Relaxed crystal structures

Na3VSe4 (P-421c), relaxed in r2SCAN+rVV10:
{"group": "P-42_1c", "cell": {"a": 7.216, "c": 7.453}, "sites": [["Na", "4d", 0, 0.5, 0.4254], ["Na", "2a", 0, 0, 0], ["V", "2b", 0, 0, 0.5], ["Se", "8e", 0.2915, 0.3439, 0.1744]]}

Cs2VSe3 (C2/m), relaxed in r2SCAN+rVV10:
{"group": "C2/m", "cell": {"a": 14.012, "b": 7.427, "c": 10.203, "beta": 124.41}, "sites": [["Cs", "4i", 0.7917, 0, 0.1811], ["Cs", "4i", 0.5843, 0, 0.3593], ["V", "4i", 0.1039, 0, 0.1628], ["Se", "4i", 0.287, 0, 0.2228], ["Se", "4i", 0.1032, 0, 0.385], ["Se", "4g", 0, 0.2509, 0]]}

Ba2VSe4 (P21/m), relaxed in r2SCAN+rVV10:
{"group": "P2_1/m", "cell": {"a": 6.962, "b": 6.877, "c": 9.332, "beta": 109.41}, "sites": [["Ba", "2e", 0.209, 0.25, 0.5386], ["Ba", "2e", 0.3034, 0.25, 0.0842], ["V", "2e", 0.7986, 0.25, 0.7139], ["Se", "2e", 0.5811, 0.25, 0.8588], ["Se", "2e", 0.637, 0.25, 0.4492], ["Se", "4f", 0.0233, 0.9916, 0.7796]]}

Ba3VSe5 (I4/mcm), relaxed in r2SCAN+D4:
{"group": "I4/mcm", "cell": {"a": 8.75, "c": 14.265}, "sites": [["Ba", "4a", 0, 0, 0.25], ["Ba", "8h", 0.6598, 0.1598, 0], ["V", "4b", 0, 0.5, 0.25], ["Se", "4c", 0, 0, 0], ["Se", "16l", 0.1491, 0.6491, 0.1519]]}

Ba3VSe5 (I4/mcm), relaxed in r2SCAN+rVV10:
{"group": "I4/mcm", "cell": {"a": 8.713, "c": 14.241}, "sites": [["Ba", "4a", 0, 0, 0.25], ["Ba", "8h", 0.6589, 0.1589, 0], ["V", "4b", 0, 0.5, 0.25], ["Se", "4c", 0, 0, 0], ["Se", "16l", 0.1498, 0.6498, 0.1519]]}

Ba3VSe5 (Pnma), relaxed in r2SCAN+rVV10:
{"group": "Pnma", "cell": {"a": 12.386, "b": 9.946, "c": 8.949}, "sites": [["Ba", "8d", 0.1811, 0.9803, 0.0862], ["Ba", "4c", 0.9814, 0.25, 0.3959], ["V", "4c", 0.0968, 0.25, 0.8096], ["Se", "4c", 0.2801, 0.25, 0.8641], ["Se", "4c", 0.0062, 0.25, 0.0327], ["Se", "8d", 0.0536, 0.0551, 0.6838], ["Se", "4c", 0.2371, 0.25, 0.3203]]}

Sr3VSe5 (Pnma), relaxed in r2SCAN+D4:
{"group": "Pnma", "cell": {"a": 12.102, "b": 9.482, "c": 8.721}, "sites": [["Sr", "8d", 0.183, 0.9843, 0.0982], ["Sr", "4c", 0.9894, 0.25, 0.4047], ["V", "4c", 0.0983, 0.25, 0.8127], ["Se", "4c", 0.2858, 0.25, 0.872], ["Se", "4c", 0.0044, 0.25, 0.0391], ["Se", "8d", 0.0578, 0.0474, 0.6802], ["Se", "4c", 0.2349, 0.25, 0.3309]]}

Ba3VSe5 (P63/mcm), relaxed in r2SCAN+rVV10:
{"group": "P6_3/mcm", "cell": {"a": 9.621, "c": 18.588}, "sites": [["Ba", "6g", 0.63, 0, 0.25], ["Ba", "12k", 0.379, 0, 0.0834], ["V", "2b", 0, 0, 0], ["V", "4e", 0, 0, 0.1681], ["Se", "6g", 0.2245, 0, 0.25], ["Se", "12k", 0.7772, 0, 0.0837], ["Se", "4d", "1/3", "2/3", 0], ["Se", "8h", "1/3", "2/3", 0.1821]]}

Ba3VSe5 (P-3c1), relaxed in r2SCAN+rVV10:
{"group": "P-3c1", "cell": {"a": 9.589, "c": 18.683}, "sites": [["Ba", "6f", 0.6209, 0, 0.25], ["Ba", "12g", 0.3856, 0.0194, 0.0832], ["V", "2b", 0, 0, 0], ["V", "4c", 0, 0, 0.1659], ["Se", "6f", 0.2228, 0, 0.25], ["Se", "12g", 0.7716, -0.0087, 0.0831], ["Se", "4d", "1/3", "2/3", 0.0189], ["Se", "4d", "1/3", "2/3", 0.1513], ["Se", "4d", "1/3", "2/3", 0.329]]}
